Relaxed structures from a DFT study of interstitial H in ZnS (F-43m)

They can include metastable forms and reference structures, such as a clean host or a free molecule. Learned potentials proposed many of the starting structures, and made any amorphous part.

A periodic cell (HS128Zn128, charge +1), relaxed in HSE06:
257
Lattice="-10.8504 10.8504 10.8504 10.8504 -10.8504 10.8504 10.8504 10.8504 -10.8504" pbc="T T T"
S 9.492 6.778 -6.78
S 12.205 9.476 -6.783
S 9.448 12.161 -6.77
Zn 8.138 8.124 -5.418
Zn 13.571 8.122 -5.417
Zn 10.872 10.816 -5.42
Zn 8.103 13.585 -5.42
S 6.778 6.777 -4.065
S 12.203 6.78 -4.068
S 4.064 9.492 -4.065
S 9.492 9.495 -4.07
S 6.782 12.205 -4.07
S 4.067 14.916 -4.068
Zn 10.848 2.713 -2.712
Zn 8.14 5.422 -2.714
Zn 13.559 5.423 -2.712
Zn 5.426 8.139 -2.714
Zn 10.849 8.133 -2.71
Zn 8.137 10.85 -2.708
Zn 5.42 13.563 -2.71
Zn 2.71 16.272 -2.712
S 4.067 1.355 -1.356
S 9.492 1.357 -1.356
S 14.918 1.361 -1.355
S 6.782 4.065 -1.358
S 12.204 4.069 -1.357
S 17.604 4.085 -1.384
S 4.067 6.781 -1.356
S 9.492 6.78 -1.358
S 6.781 9.495 -1.358
S 12.202 9.492 -1.355
S 4.067 12.206 -1.358
S 1.356 14.917 -1.357
S 6.779 14.916 -1.355
Zn 18.919 2.707 -0.069
Zn 5.429 0 0
Zn 10.846 0.01 0.01
Zn 2.718 2.734 -0.035
Zn 8.141 2.713 0
Zn 13.556 2.715 -0.001
Zn 5.439 5.431 -0.014
Zn 10.849 5.425 0
Zn 16.262 5.432 0.001
Zn 8.141 8.14 -0.003
Zn 13.56 8.137 0.003
Zn 2.717 8.153 -0.014
Zn 0 10.854 0
Zn 5.427 10.855 -0.003
Zn 2.712 13.563 0
Zn 0.001 16.269 -0.001
Zn 5.424 16.273 0.003
Zn 2.719 18.975 0
S 1.368 1.311 1.31
S 4.067 -1.356 1.355
S 9.492 -1.356 1.357
S 14.918 -1.355 1.361
S 6.78 1.357 1.357
S 12.206 1.361 1.361
S 17.628 1.353 1.353
S 4.072 4.065 1.351
S 9.493 4.069 1.356
S 14.916 4.07 1.354
S 1.351 6.785 1.351
S 6.782 6.783 1.354
S 12.204 6.781 1.356
S -1.356 9.494 1.357
S 4.07 9.496 1.354
S 9.494 9.495 1.355
S 1.356 12.206 1.356
S 6.782 12.207 1.355
S -1.352 14.919 1.361
S 4.068 14.918 1.356
S 1.357 17.629 1.354
Zn -0.448 2.265 2.265
Zn 2.834 5.547 2.638
Zn 10.848 -2.712 2.713
Zn 18.918 -0.069 2.707
Zn 2.718 -0.035 2.734
Zn 8.141 0 2.713
Zn 13.556 0 2.714
Zn 5.442 2.715 2.715
Zn 10.848 2.714 2.714
Zn 16.256 2.707 2.706
Zn 8.143 5.429 2.709
Zn 13.557 5.426 2.713
Zn 10.85 8.138 2.711
Zn 0.002 8.155 2.715
Zn 5.458 8.171 2.705
Zn -2.713 10.854 2.713
Zn 2.715 10.857 2.709
Zn 8.147 10.86 2.708
Zn 0.001 13.561 2.714
Zn 5.425 13.563 2.711
Zn -2.714 16.269 2.714
Zn 2.713 16.271 2.713
Zn -0.007 18.969 2.706
H 0.807 3.522 3.522
S 6.782 -1.358 4.065
S 12.204 -1.357 4.069
S 17.604 -1.384 4.085
S 4.071 1.352 4.064
S 9.493 1.356 4.069
S 14.916 1.355 4.07
S 6.785 4.07 4.07
S 12.206 4.068 4.067
S 17.613 4.068 4.067
S -1.362 6.785 4.065
S 4.111 6.825 4.09
S 9.494 6.782 4.068
S 1.357 9.498 4.07
S 6.797 9.51 4.073
S -1.357 12.206 4.069
S 4.068 12.207 4.068
S -4.07 14.917 4.069
S 1.354 14.919 4.067
S 1.58 4.294 4.294
Zn 8.14 -2.714 5.422
Zn 13.559 -2.712 5.423
Zn 5.439 -0.014 5.43
Zn 10.849 0 5.425
Zn 16.261 0.001 5.432
Zn 8.143 2.71 5.428
Zn 13.557 2.713 5.426
Zn 5.459 5.434 5.434
Zn 10.849 5.421 5.421
Zn 16.259 5.434 5.433
Zn 8.145 8.142 5.422
Zn -2.727 8.152 5.43
Zn 2.721 8.172 5.434
Zn -0.004 10.856 5.428
Zn 5.428 10.859 5.422
Zn -2.714 13.563 5.425
Zn 2.708 13.562 5.421
Zn -5.425 16.272 5.423
Zn 0 16.271 5.426
Zn 2.834 2.639 5.547
Zn -0.074 5.547 5.547
S 9.492 -6.78 6.778
S 6.778 -4.065 6.777
S 12.203 -4.068 6.78
S 4.067 -1.356 6.78
S 9.492 -1.357 6.78
S 1.351 1.351 6.785
S 6.782 1.355 6.783
S 12.204 1.356 6.781
S -1.362 4.065 6.785
S 4.111 4.09 6.824
S 9.494 4.068 6.782
S -4.069 6.78 6.78
S 1.377 6.825 6.825
S 6.794 6.791 6.791
S 12.21 6.773 6.773
S -6.778 9.492 6.777
S -1.359 9.496 6.783
S 4.078 9.508 6.791
S 9.498 9.496 6.78
S -4.071 12.206 6.78
S 1.355 12.207 6.782
S 6.782 12.212 6.78
S -6.781 14.916 6.78
S -1.358 14.918 6.781
S 4.06 14.923 6.773
Zn 8.138 -5.418 8.124
Zn 13.571 -5.417 8.121
Zn 5.426 -2.714 8.139
Zn 10.849 -2.71 8.133
Zn 8.141 -0.003 8.14
Zn 13.56 0.003 8.137
Zn 10.85 2.711 8.138
Zn 8.145 5.423 8.141
Zn -5.427 8.139 8.139
Zn 5.428 8.141 8.141
Zn 10.847 8.119 8.118
Zn 8.13 10.843 8.125
Zn -2.716 10.855 8.14
Zn 2.709 10.859 8.141
Zn -5.423 13.563 8.133
Zn 5.405 13.56 8.118
Zn 2.717 -0.014 8.152
Zn 0.002 2.715 8.155
Zn 5.458 2.704 8.171
Zn -2.727 5.431 8.152
Zn 2.721 5.434 8.172
Zn -0.009 8.171 8.171
S 12.205 -6.783 9.476
S 4.064 -4.065 9.492
S 9.492 -4.07 9.494
S 6.781 -1.358 9.494
S 12.202 -1.355 9.492
S -1.356 1.357 9.493
S 4.07 1.354 9.496
S 9.494 1.355 9.495
S 1.357 4.07 9.498
S 6.797 4.073 9.51
S -6.778 6.777 9.491
S -1.359 6.783 9.496
S 4.078 6.791 9.508
S 9.498 6.78 9.495
S -4.071 9.495 9.494
S 1.36 9.51 9.51
S 6.783 9.496 9.496
S 12.223 9.466 9.466
S 9.49 12.203 9.49
Zn 10.872 -5.42 10.815
Zn 8.13 8.125 10.843
Zn 5.412 10.843 10.843
Zn 10.845 10.781 10.781
Zn 8.137 -2.708 10.85
Zn 0 0 10.854
Zn 5.427 -0.003 10.854
Zn -2.713 2.713 10.854
Zn 2.715 2.71 10.856
Zn 8.147 2.709 10.86
Zn -0.004 5.429 10.856
Zn 5.428 5.423 10.858
Zn -2.716 8.14 10.854
Zn 2.709 8.142 10.858
S 9.448 -6.77 12.161
S 6.782 -4.07 12.205
S 4.067 -1.358 12.206
S 1.356 1.356 12.206
S 6.782 1.355 12.207
S -1.357 4.069 12.206
S 4.069 4.068 12.207
S -4.071 6.78 12.206
S 1.355 6.782 12.207
S 6.782 6.78 12.211
S 9.49 9.49 12.203
Zn 8.103 -5.42 13.585
Zn 5.42 -2.71 13.563
Zn 2.712 0 13.563
Zn 0.001 2.714 13.561
Zn 5.425 2.711 13.563
Zn -2.714 5.425 13.562
Zn 2.707 5.421 13.562
Zn -5.423 8.133 13.562
Zn 5.405 8.119 13.56
S 4.067 -4.068 14.916
S 1.356 -1.357 14.917
S 6.779 -1.355 14.915
S -1.352 1.361 14.919
S 4.068 1.356 14.918
S -4.07 4.069 14.917
S 1.354 4.068 14.919
S -6.781 6.78 14.916
S -1.358 6.781 14.917
S 4.06 6.773 14.923
Zn 2.71 -2.712 16.272
Zn 0.001 0 16.269
Zn 5.424 0.003 16.273
Zn -2.714 2.715 16.269
Zn 2.713 2.713 16.27
Zn -5.425 5.423 16.272
Zn 0 5.426 16.27
S 1.357 1.355 17.629
Zn 2.719 0.001 18.974
Zn -0.007 2.707 18.969

A periodic cell (HS128Zn128, charge -1), relaxed in HSE06:
257
Lattice="-10.8504 10.8504 10.8504 10.8504 -10.8504 10.8504 10.8504 10.8504 -10.8504" pbc="T T T"
S 9.495 9.498 -9.491
Zn 10.853 8.141 -8.136
S 9.494 6.784 -6.782
S 6.781 9.494 -6.779
Zn 5.426 5.424 -5.42
Zn 10.854 5.431 -5.425
Zn 8.137 8.138 -5.424
Zn 5.423 10.854 -5.42
Zn 8.134 13.561 -5.43
S 4.068 4.066 -4.069
S 9.496 4.077 -4.075
S 14.925 4.077 -4.075
S 6.783 6.781 -4.068
S 12.214 6.788 -4.075
S 4.072 9.491 -4.063
S 9.493 9.502 -4.074
S 6.783 12.208 -4.065
Zn 5.433 2.719 -2.703
Zn 2.716 5.424 -2.711
Zn 8.131 5.416 -2.702
Zn 13.564 5.426 -2.712
Zn 5.426 8.134 -2.711
Zn 10.854 8.147 -2.723
Zn 2.725 10.852 -2.7
Zn 8.137 10.852 -2.711
Zn 5.411 13.567 -2.724
S 1.354 4.069 -1.355
S 6.792 4.058 -1.353
S 12.211 4.074 -1.358
S 4.07 6.78 -1.354
S 9.494 6.8 -1.376
S 1.359 9.491 -1.352
S 6.781 9.496 -1.356
S 1.357 14.921 -1.353
S 6.774 14.916 -1.362
S 4.063 17.626 -1.362
S 4.076 12.21 -1.345
Zn 16.27 0 -0.001
Zn 2.717 2.712 0
Zn 13.596 2.724 -0.012
Zn -0.001 5.42 0.005
Zn 5.438 5.412 -0.008
Zn 10.861 5.459 -0.012
Zn 2.714 8.135 0.001
Zn 8.137 8.133 -0.001
Zn 5.429 10.851 0.005
Zn 2.71 13.565 0.002
Zn 0.001 16.274 0.002
Zn 5.418 16.275 0
Zn 2.711 18.982 0
Zn 10.807 0.043 0.057
Zn 8.18 2.67 0.058
S 12.319 1.324 1.325
S 6.668 1.388 1.325
S 9.461 4.182 1.325
S 1.357 1.355 1.355
S 17.63 1.358 1.354
S -1.358 4.065 1.359
S 4.052 4.087 1.355
S 14.929 4.083 1.357
S 1.349 6.786 1.358
S 6.763 6.798 1.355
S 12.22 6.791 1.357
S -1.358 9.497 1.358
S 4.063 9.5 1.358
S 9.495 9.493 1.354
S 1.353 12.208 1.358
S 6.785 12.208 1.359
S -1.356 14.917 1.358
S 4.066 14.917 1.359
S 1.353 17.63 1.359
H 9.492 1.356 1.457
Zn 8.421 0.284 2.46
Zn 10.562 2.425 2.455
Zn 5.475 -2.662 2.74
Zn 2.722 0.001 2.711
Zn 13.593 -0.014 2.727
Zn 18.984 0.002 2.712
Zn 0.003 2.711 2.712
Zn 5.395 2.727 2.727
Zn 16.265 2.711 2.711
Zn 2.706 5.433 2.715
Zn 13.511 5.374 2.741
Zn 8.123 5.456 2.727
Zn -0.004 8.141 2.716
Zn 5.416 8.144 2.715
Zn 10.848 8.127 2.711
Zn -2.715 10.848 2.717
Zn 8.139 10.847 2.712
Zn 2.709 10.854 2.716
Zn 0.002 13.565 2.717
Zn 5.428 13.566 2.714
Zn -2.71 16.272 2.716
Zn 2.724 16.288 2.717
S 6.857 -1.28 3.989
S 12.13 3.992 3.99
S 4.084 -4.053 4.06
S 9.491 -4.077 4.082
S 14.922 -4.073 4.073
S 1.358 -1.355 4.069
S 12.209 -1.359 4.079
S -1.357 1.356 4.066
S 4.06 1.354 4.082
S 14.927 1.358 4.082
S 1.355 4.069 4.071
S 6.778 4.072 4.079
S 17.629 4.067 4.069
S -1.358 6.779 4.068
S 4.065 6.785 4.073
S 9.496 6.789 4.082
S 14.903 6.766 4.06
S 1.354 9.496 4.071
S 6.781 9.495 4.071
S 12.204 9.491 4.069
S -1.357 12.207 4.071
S 4.071 12.208 4.068
S -4.068 14.918 4.071
S 1.362 14.925 4.067
S 9.493 1.356 4.271
Zn 5.429 -5.41 5.422
Zn 10.847 -5.424 5.431
Zn 2.728 -2.708 5.422
Zn 8.111 -2.658 5.375
Zn 13.562 -2.712 5.428
Zn 0.003 0.002 5.421
Zn 5.479 -0.026 5.375
Zn 2.713 2.71 5.431
Zn 13.508 2.74 5.375
Zn 0 5.425 5.426
Zn 5.425 5.425 5.428
Zn 10.877 5.371 5.375
Zn 16.259 5.421 5.422
Zn -2.717 8.132 5.425
Zn 2.711 8.139 5.43
Zn 8.14 8.137 5.431
Zn 13.558 8.122 5.422
Zn 10.848 10.847 5.421
Zn -0.002 10.851 5.433
Zn 5.425 10.85 5.427
Zn -2.712 13.562 5.433
Zn 2.717 13.567 5.425
Zn 10.873 -0.024 5.494
Zn 8.113 2.736 5.494
S 9.492 -6.783 6.785
S 6.79 -4.052 6.766
S 12.209 -4.073 6.787
S 9.489 -1.384 6.809
S 4.085 -1.347 6.766
S 1.354 1.355 6.785
S 6.753 1.352 6.809
S 12.234 1.361 6.809
S -1.356 4.061 6.776
S 4.064 4.072 6.787
S 9.498 4.097 6.809
S 14.902 4.06 6.766
S -4.077 6.775 6.776
S 1.353 6.782 6.782
S 6.778 6.786 6.787
S 12.197 6.765 6.766
S -1.359 9.486 6.775
S 4.068 9.497 6.782
S 9.495 9.496 6.785
S -4.078 12.204 6.775
S 1.364 12.209 6.775
S 6.788 12.206 6.776
Zn 10.849 -8.138 8.14
Zn 8.134 -5.412 8.127
Zn 5.429 -2.709 8.125
Zn 2.725 -0.003 8.127
Zn 8.137 0 8.134
Zn 0 2.712 8.14
Zn 10.85 2.713 8.134
Zn -2.718 5.416 8.127
Zn 2.71 5.429 8.14
Zn 8.139 5.438 8.15
Zn 13.559 5.421 8.125
Zn -5.427 8.137 8.138
Zn 0.005 8.146 8.148
Zn 5.421 8.139 8.14
Zn 10.854 8.125 8.127
Zn -2.716 10.847 8.131
Zn 2.703 10.844 8.148
Zn 8.138 10.85 8.14
Zn 0.003 13.566 8.131
Zn 5.434 13.568 8.127
Zn 10.848 -2.725 8.15
Zn 5.412 2.711 8.15
S -1.357 12.207 9.448
S 9.493 -9.494 9.497
S 6.784 -6.774 9.488
S 4.074 -4.063 9.488
S 9.491 -4.077 9.505
S 1.363 -1.353 9.488
S 6.78 -1.358 9.498
S -1.357 1.356 9.497
S 4.06 1.353 9.505
S 9.493 1.356 9.496
S 1.356 4.067 9.495
S 6.778 4.072 9.499
S -1.358 6.763 9.474
S 4.066 6.783 9.496
S 9.496 6.789 9.505
S -4.075 9.489 9.492
S 1.344 9.505 9.498
S 6.783 9.494 9.495
S 12.203 9.487 9.489
S -6.801 12.206 9.474
S 4.087 12.207 9.474
Zn 8.133 -8.135 10.848
Zn 0.002 -0.004 10.848
Zn 10.85 0 10.848
Zn -2.716 2.717 10.848
Zn 8.137 2.713 10.848
Zn -0.001 5.43 10.85
Zn -2.724 8.105 10.839
Zn 2.699 8.151 10.842
Zn -10.847 10.848 10.848
Zn -5.459 10.839 10.839
Zn 5.426 -5.419 10.851
Zn 2.718 -2.712 10.851
Zn 8.135 -2.711 10.852
Zn 5.427 -0.002 10.852
Zn 2.707 2.712 10.855
Zn 5.422 5.428 10.852
Zn 8.138 8.142 10.855
S 6.783 -4.067 12.21
S 4.071 -1.354 12.21
S 1.352 1.355 12.21
S 6.783 1.356 12.209
S -1.358 4.07 12.205
S 4.073 4.063 12.208
S -4.084 6.772 12.207
S 1.373 6.766 12.205
S 6.787 6.777 12.208
S -1.325 9.382 12.176
S -6.792 9.48 12.207
S 4.084 9.476 12.205
Zn 8.134 -5.428 13.565
Zn 5.412 -2.725 13.568
Zn 2.709 -0.003 13.565
Zn -0.002 2.716 13.563
Zn 5.428 2.709 13.566
Zn -2.712 5.435 13.561
Zn 2.72 5.419 13.565
Zn 0.014 8.108 13.577
Zn 5.431 8.13 13.565
S 6.775 -1.362 14.918
S -1.357 1.356 14.917
S 4.065 1.355 14.918
S -4.068 4.072 14.919
S 1.355 4.069 14.921
Zn 5.419 -0.004 16.276
Zn -2.711 2.716 16.271
Zn 2.711 2.713 16.277
S 4.062 -1.364 17.626
S 1.348 1.357 17.626
Zn 2.703 -0.005 18.978

A periodic cell (HS128Zn128, charge +1), relaxed in DD-r2SCAN (18.4% exact exchange):
257
Lattice="-10.7864 10.7864 10.7864 10.7864 -10.7864 10.7864 10.7864 10.7864 -10.7864" pbc="T T T"
S 9.436 6.739 -6.739
S 12.133 9.421 -6.742
S 9.395 12.092 -6.727
Zn 8.09 8.076 -5.385
Zn 13.49 8.074 -5.385
Zn 10.807 10.752 -5.386
Zn 8.055 13.504 -5.386
S 9.437 4.043 -4.045
S 6.738 6.737 -4.04
S 12.131 6.741 -4.044
S 4.039 9.435 -4.04
S 9.436 9.439 -4.045
S 6.741 12.133 -4.045
S 4.043 14.828 -4.044
Zn 10.785 2.697 -2.696
Zn 8.092 5.39 -2.697
Zn 13.479 5.392 -2.695
Zn 5.394 8.091 -2.697
Zn 10.785 8.085 -2.693
Zn 8.089 10.786 -2.691
Zn 5.388 13.482 -2.693
Zn 2.695 16.176 -2.695
S 17.5 4.063 -1.375
S 4.044 1.347 -1.348
S 9.437 1.349 -1.347
S 14.831 1.354 -1.346
S 6.743 4.041 -1.349
S 12.132 4.045 -1.348
S 4.043 6.74 -1.347
S 9.436 6.74 -1.349
S 6.741 9.438 -1.349
S 12.13 9.437 -1.346
S 4.043 12.134 -1.349
S 1.348 14.829 -1.348
S 6.74 14.827 -1.346
Zn 18.808 2.694 -0.067
Zn 5.398 0 0
Zn 10.783 0.01 0.01
Zn 2.703 2.718 -0.034
Zn 8.093 2.697 0
Zn 13.477 2.699 0
Zn 5.407 5.398 -0.013
Zn 10.786 5.393 0
Zn 16.165 5.402 0.001
Zn 2.701 8.104 -0.013
Zn 8.093 8.092 -0.002
Zn 13.479 8.089 0.003
Zn 0 10.79 0
Zn 5.394 10.79 -0.002
Zn 2.696 13.483 0
Zn 0.002 16.174 0
Zn 5.392 16.177 0.003
Zn 2.704 18.863 0.001
S 4.044 -1.348 1.347
S 9.437 -1.348 1.349
S 1.362 1.306 1.306
S 6.741 1.349 1.349
S 17.525 1.346 1.346
S 4.048 4.04 1.344
S 9.437 4.045 1.349
S 14.828 4.047 1.347
S 1.343 6.745 1.344
S 6.742 6.743 1.348
S 12.133 6.741 1.348
S -1.348 9.438 1.349
S 4.046 9.439 1.348
S 9.438 9.439 1.348
S 1.348 12.134 1.349
S 6.741 12.135 1.348
S 4.044 14.83 1.348
S 1.35 17.525 1.347
S 14.831 -1.346 1.354
S 12.135 1.353 1.353
S -1.344 14.832 1.353
Zn -0.445 2.252 2.252
Zn 2.814 5.511 2.623
Zn 10.785 -2.696 2.697
Zn 18.808 -0.067 2.694
Zn 2.703 -0.034 2.718
Zn 8.093 0 2.697
Zn 13.477 0 2.699
Zn 5.411 2.699 2.699
Zn 10.785 2.698 2.699
Zn 16.16 2.691 2.692
Zn 8.095 5.397 2.694
Zn 13.478 5.394 2.697
Zn 0.001 8.108 2.699
Zn 5.425 8.122 2.69
Zn 10.786 8.09 2.696
Zn -2.697 10.79 2.697
Zn 2.699 10.793 2.694
Zn 8.099 10.796 2.694
Zn 0.001 13.482 2.699
Zn 5.393 13.483 2.696
Zn -2.697 16.174 2.699
Zn 2.697 16.175 2.697
Zn -0.006 18.858 2.691
H 0.792 3.49 3.49
S 9.437 -4.045 4.044
S 6.743 -1.35 4.041
S 12.132 -1.349 4.046
S 4.048 1.344 4.04
S 9.437 1.348 4.045
S 14.828 1.347 4.047
S 6.745 4.047 4.047
S 12.134 4.044 4.044
S 17.51 4.044 4.044
S -1.353 6.745 4.04
S 9.438 6.742 4.045
S 1.349 9.442 4.047
S 6.756 9.453 4.05
S -1.349 12.134 4.045
S 4.045 12.136 4.045
S -4.046 14.829 4.046
S 1.347 14.832 4.044
S 17.501 -1.375 4.063
S 4.085 6.782 4.066
S 1.562 4.259 4.26
Zn 8.092 -2.697 5.39
Zn 13.479 -2.696 5.392
Zn 5.407 -0.013 5.398
Zn 10.786 0 5.393
Zn 16.165 0.001 5.402
Zn 8.095 2.694 5.397
Zn 13.478 2.697 5.394
Zn 5.426 5.402 5.403
Zn 10.785 5.389 5.389
Zn 16.163 5.401 5.401
Zn -2.71 8.104 5.398
Zn 2.705 8.123 5.403
Zn 8.098 8.094 5.392
Zn -0.003 10.793 5.397
Zn 5.397 10.795 5.392
Zn -2.697 13.483 5.393
Zn 2.692 13.482 5.389
Zn -5.393 16.176 5.392
Zn 0 16.175 5.394
Zn 2.814 2.623 5.512
Zn -0.074 5.511 5.512
S 9.436 -6.739 6.739
S 6.738 -4.04 6.737
S 12.131 -4.044 6.741
S 4.043 -1.347 6.74
S 9.436 -1.349 6.741
S 1.343 1.344 6.745
S 6.742 1.347 6.743
S 12.133 1.348 6.741
S -1.353 4.04 6.745
S 9.438 4.044 6.742
S -4.044 6.74 6.74
S 12.138 6.733 6.733
S -6.737 9.435 6.737
S -1.35 9.439 6.743
S 9.443 9.44 6.742
S -4.046 12.134 6.741
S 1.347 12.136 6.742
S 6.743 12.14 6.742
S -6.741 14.828 6.741
S 4.036 14.836 6.733
S 4.085 4.066 6.783
S 1.369 6.782 6.783
S 6.754 6.751 6.751
S 4.054 9.452 6.751
Zn 8.09 -5.385 8.076
Zn 13.49 -5.385 8.074
Zn 5.394 -2.697 8.091
Zn 10.785 -2.694 8.086
Zn 2.701 -0.013 8.104
Zn 8.093 -0.002 8.092
Zn 13.479 0.003 8.09
Zn 0.002 2.699 8.108
Zn 5.425 2.69 8.122
Zn 10.786 2.695 8.09
Zn -2.71 5.398 8.104
Zn 2.705 5.402 8.123
Zn 8.098 5.392 8.094
Zn -5.394 8.091 8.091
Zn -0.008 8.122 8.122
Zn 5.397 8.094 8.094
Zn 10.784 8.071 8.072
Zn -2.699 10.79 8.092
Zn 2.694 10.795 8.094
Zn 8.083 10.781 8.079
Zn -5.391 13.482 8.086
Zn 5.374 13.481 8.072
S 12.133 -6.743 9.421
S 4.039 -4.04 9.436
S 9.436 -4.045 9.439
S 6.741 -1.349 9.438
S 12.13 -1.347 9.437
S -1.348 1.349 9.439
S 4.046 1.347 9.44
S 9.438 1.348 9.439
S 1.349 4.047 9.442
S -6.737 6.737 9.436
S -1.35 6.743 9.44
S 9.443 6.741 9.441
S -4.046 9.438 9.438
S 6.744 9.442 9.442
S 12.152 9.411 9.412
S 9.435 12.133 9.437
S 6.756 4.05 9.454
S 4.054 6.751 9.452
S 1.353 9.453 9.454
Zn 10.783 10.719 10.719
Zn 10.807 -5.386 10.752
Zn 8.089 -2.691 10.786
Zn 0 0 10.791
Zn 5.394 -0.002 10.79
Zn -2.697 2.697 10.791
Zn 2.699 2.694 10.793
Zn 8.099 2.693 10.796
Zn -0.003 5.397 10.793
Zn 5.397 5.392 10.795
Zn -2.699 8.092 10.79
Zn 2.694 8.094 10.795
Zn 8.083 8.079 10.781
Zn 5.382 10.781 10.781
S 9.395 -6.727 12.092
S 6.742 -4.045 12.133
S 4.043 -1.349 12.134
S 1.348 1.348 12.135
S 6.741 1.348 12.135
S -1.349 4.045 12.135
S 4.045 4.044 12.136
S -4.046 6.74 12.134
S 1.347 6.742 12.136
S 6.743 6.741 12.14
S 9.435 9.436 12.133
Zn 8.055 -5.386 13.505
Zn 5.388 -2.694 13.483
Zn 2.696 0 13.483
Zn 0.001 2.698 13.482
Zn 5.393 2.695 13.484
Zn -2.697 5.393 13.483
Zn 2.692 5.389 13.483
Zn -5.391 8.085 13.483
Zn 5.374 8.071 13.481
S 4.043 -4.044 14.828
S 1.348 -1.349 14.829
S 6.74 -1.347 14.827
S 4.044 1.348 14.83
S -1.344 1.353 14.832
S -4.046 4.045 14.829
S 1.347 4.044 14.832
S -6.741 6.741 14.828
S 4.036 6.733 14.836
Zn 2.695 -2.696 16.177
Zn 0.002 0 16.174
Zn 5.392 0.003 16.177
Zn -2.697 2.699 16.174
Zn 2.697 2.697 16.175
Zn -5.393 5.392 16.177
Zn 0 5.394 16.175
S 1.35 1.347 17.526
Zn 2.704 0.001 18.863
Zn -0.006 2.691 18.858
